Relaxed structures: P42/mnm GeO2(100) on P4mm BaTiO3(100)

4 cells of GeO2(100) on 3 of BaTiO3(100), with [001] along [011]; the film is strained by −1.2% and −3.6% in the plane and +2.6% along its normal. The learned potential PET-MAD placed the film on the substrate, for up to three pairs of terminations. DFT then relaxed up to 6 Å on each side of the interface, with the rest of the substrate held and the rest of the film rigid, and the same atoms of each slab alone.

The interface (15 Ba, 32 Ge, 109 O and 15 Ti atoms), relaxed in r2SCAN+rVV10:
171
Lattice="3.9762 4.0379 0 -7.9523 4.0379 0 0 0 51.84" pbc="T T F"
O 0.096 1.929 6.732
O -3.88 5.967 6.732
O 0.096 5.967 6.732
O -5.917 3.887 6.754
O -1.941 3.887 6.754
O 2.035 3.887 6.754
Ti -2.064 2.096 6.864
Ti 1.912 2.096 6.864
Ti -2.064 6.134 6.864
O -1.966 1.966 8.745
Ba -3.995 4.047 8.665
Ba -0.019 4.047 8.665
Ba 3.957 4.047 8.665
O -5.942 6.004 8.745
O -1.965 6.004 8.745
O 0.048 1.962 10.732
Ti -2.057 2.101 10.75
Ti 1.919 2.101 10.75
O -5.945 3.935 10.735
O -1.969 3.935 10.735
O 2.007 3.935 10.735
O -3.928 6 10.732
O 0.048 6 10.732
Ti -2.057 6.139 10.75
Ba 0 0.013 12.718
O -1.988 1.974 12.718
Ba -3.976 4.051 12.718
Ba 0 4.051 12.718
O -5.964 6.012 12.718
O -1.988 6.012 12.718
O 0 1.974 14.706
Ti -1.988 2.087 14.706
Ti 1.988 2.087 14.706
O -5.964 3.953 14.706
O -1.988 3.953 14.706
O 1.988 3.953 14.706
O -3.976 6.012 14.706
O 0 6.012 14.706
Ti -1.988 6.125 14.706
Ba 0 0.013 16.694
O -1.988 1.974 16.694
Ba -3.976 4.051 16.694
Ba 0 4.051 16.694
O -5.964 6.012 16.694
O -1.988 6.012 16.694
O 0 1.974 18.682
Ti -1.988 2.087 18.682
Ti 1.988 2.087 18.682
O -5.964 3.953 18.682
O -1.988 3.953 18.682
O 1.988 3.953 18.682
O -3.976 6.012 18.682
O 0 6.012 18.682
Ti -1.988 6.125 18.682
O -1.988 1.972 20.622
O -5.96 6.009 20.636
O -1.993 6.016 20.631
Ba 0 0.006 20.668
Ba -3.98 4.048 20.67
Ba -0.003 4.047 20.663
O 0.005 1.978 22.667
Ti -2.005 2.082 22.728
Ti 1.973 2.078 22.728
O -5.964 3.97 22.709
O -1.992 3.978 22.678
O 1.993 3.968 22.68
O -3.974 6.016 22.699
O 0.001 6.021 22.662
Ti -1.987 6.099 22.74
Ba 0.001 0.012 24.601
O -1.991 1.978 24.565
Ba 0.008 4.041 24.614
Ba -4.007 4.085 24.64
O -5.983 6.03 24.599
O -1.963 5.992 24.593
O -1.005 3.029 27.33
O -5.998 4.021 27.314
O 0.955 5.008 27.334
O -4.001 6.041 27.317
Ge -2.396 2.381 28.297
Ge -5.406 5.436 28.301
Ge -3.394 7.431 28.325
Ge -0.435 4.426 28.352
O 0.809 1.142 29.052
O -4.155 2.158 29.057
O 2.802 3.166 29.05
O -2.178 4.171 29.055
O -1.627 1.596 29.761
O 0.36 3.616 29.779
O -4.616 4.628 29.757
O -2.621 6.644 29.77
Ge 0.032 1.938 30.566
Ge -4.938 2.954 30.567
Ge 2.022 3.957 30.566
Ge -2.955 4.967 30.566
O -0.331 0.298 31.375
O 1.654 2.32 31.382
O -3.317 3.33 31.378
O -1.328 5.35 31.377
O -0.831 2.823 31.995
O -5.805 3.838 31.993
O 1.16 4.843 31.997
O -3.815 5.856 31.994
Ge -2.448 2.442 32.825
Ge -0.459 4.461 32.825
Ge -5.43 5.47 32.825
Ge -3.442 7.489 32.825
O 0.923 1.028 33.675
O 2.912 3.047 33.675
O -2.059 4.056 33.675
O -0.071 6.075 33.675
O -1.562 1.532 34.234
O 0.426 3.551 34.234
O -4.544 4.56 34.234
O -2.556 6.579 34.234
Ge 0.038 1.938 35.083
Ge -4.933 2.948 35.083
Ge 2.026 3.957 35.083
Ge -2.945 4.967 35.083
O -0.35 0.321 35.931
O 1.638 2.34 35.931
O -3.332 3.35 35.931
O -1.344 5.368 35.931
O -0.847 2.844 36.493
O -5.817 3.854 36.493
O 1.141 4.863 36.493
O -3.829 5.873 36.493
Ge -2.448 2.442 37.34
Ge -0.459 4.461 37.34
Ge -5.43 5.47 37.34
Ge -3.442 7.489 37.34
O 0.923 1.028 38.19
O 2.912 3.047 38.19
O -2.059 4.056 38.19
O -0.071 6.075 38.19
O -1.562 1.532 38.749
O 0.426 3.551 38.749
O -4.544 4.56 38.749
O -2.556 6.579 38.749
Ge 0.038 1.938 39.598
Ge -4.933 2.948 39.598
Ge 2.026 3.957 39.598
Ge -2.945 4.967 39.598
O -0.336 0.304 40.424
O 1.652 2.323 40.424
O -3.318 3.333 40.424
O -1.33 5.352 40.424
O -0.835 2.83 41.035
O -5.805 3.84 41.035
O 1.153 4.849 41.035
O -3.817 5.859 41.035
Ge -2.451 2.445 41.856
Ge -0.463 4.464 41.856
Ge -5.434 5.473 41.856
Ge -3.445 7.492 41.856
O 0.857 1.094 42.64
O -4.114 2.103 42.64
O 2.845 3.113 42.64
O -2.126 4.122 42.64
O -1.672 1.647 43.354
O 0.316 3.666 43.354
O -4.654 4.676 43.354
O -2.667 6.695 43.354
Ge 0.079 1.882 44.104
Ge -4.892 2.891 44.104
Ge 2.067 3.901 44.104
Ge -2.904 4.91 44.104
O -0.526 0.483 45.075
O 1.462 2.502 45.075
O -3.509 3.511 45.075
O -1.52 5.53 45.075

The strained slab of P42/mnm GeO2(100) alone (32 Ge and 64 O atoms), relaxed in r2SCAN+rVV10:
96
Lattice="3.9762 4.0379 0 -7.9523 4.0379 0 0 0 32" pbc="T T F"
O -1.009 2.987 7.149
O -5.98 3.996 7.145
O 0.979 5.007 7.148
O -3.992 6.015 7.146
Ge -2.398 2.373 8.111
Ge -0.409 4.391 8.111
Ge -5.38 5.4 8.11
Ge -3.392 7.419 8.109
O 0.822 1.133 8.86
O -4.149 2.142 8.861
O 2.809 3.152 8.86
O -2.16 4.162 8.861
O -1.621 1.59 9.574
O 0.368 3.608 9.575
O -4.605 4.618 9.575
O -2.615 6.636 9.573
Ge 0.042 1.93 10.355
Ge -4.929 2.939 10.355
Ge 2.031 3.949 10.355
Ge -2.941 4.959 10.355
O -0.328 0.297 11.18
O 1.659 2.315 11.179
O -3.312 3.325 11.179
O -1.323 5.343 11.178
O -0.823 2.816 11.79
O -5.794 3.826 11.791
O 1.165 4.835 11.791
O -3.806 5.844 11.791
Ge -2.44 2.433 12.613
Ge -0.452 4.452 12.613
Ge -5.422 5.462 12.613
Ge -3.434 7.481 12.613
O 0.931 1.019 13.463
O 2.919 3.038 13.463
O -2.051 4.047 13.463
O -0.063 6.066 13.463
O -1.554 1.523 14.021
O 0.434 3.542 14.021
O -4.536 4.552 14.021
O -2.548 6.571 14.021
Ge 0.045 1.93 14.871
Ge -4.925 2.939 14.871
Ge 2.033 3.949 14.871
Ge -2.937 4.958 14.871
O -0.342 0.313 15.719
O 1.646 2.332 15.719
O -3.325 3.341 15.719
O -1.336 5.36 15.719
O -0.839 2.836 16.281
O -5.809 3.845 16.281
O 1.149 4.855 16.281
O -3.821 5.864 16.281
Ge -2.44 2.433 17.128
Ge -0.452 4.452 17.128
Ge -5.422 5.462 17.128
Ge -3.434 7.481 17.128
O 0.931 1.019 17.978
O 2.919 3.038 17.978
O -2.051 4.047 17.978
O -0.063 6.066 17.978
O -1.554 1.523 18.536
O 0.434 3.542 18.536
O -4.536 4.552 18.536
O -2.548 6.571 18.536
Ge 0.045 1.93 19.386
Ge -4.925 2.939 19.386
Ge 2.033 3.949 19.386
Ge -2.937 4.958 19.386
O -0.329 0.296 20.212
O 1.659 2.315 20.212
O -3.311 3.324 20.212
O -1.323 5.343 20.212
O -0.827 2.822 20.823
O -5.797 3.831 20.823
O 1.161 4.841 20.823
O -3.809 5.85 20.823
Ge -2.444 2.437 21.644
Ge -0.456 4.455 21.644
Ge -5.426 5.465 21.644
Ge -3.438 7.484 21.644
O 0.864 1.085 22.428
O -4.106 2.095 22.428
O 2.852 3.104 22.428
O -2.118 4.114 22.428
O -1.665 1.639 23.142
O 0.323 3.658 23.142
O -4.647 4.667 23.142
O -2.659 6.686 23.142
Ge 0.086 1.873 23.892
Ge -4.884 2.883 23.892
Ge 2.074 3.892 23.892
Ge -2.896 4.902 23.892
O -0.519 0.474 24.863
O 1.469 2.493 24.863
O -3.501 3.503 24.863
O -1.513 5.522 24.863
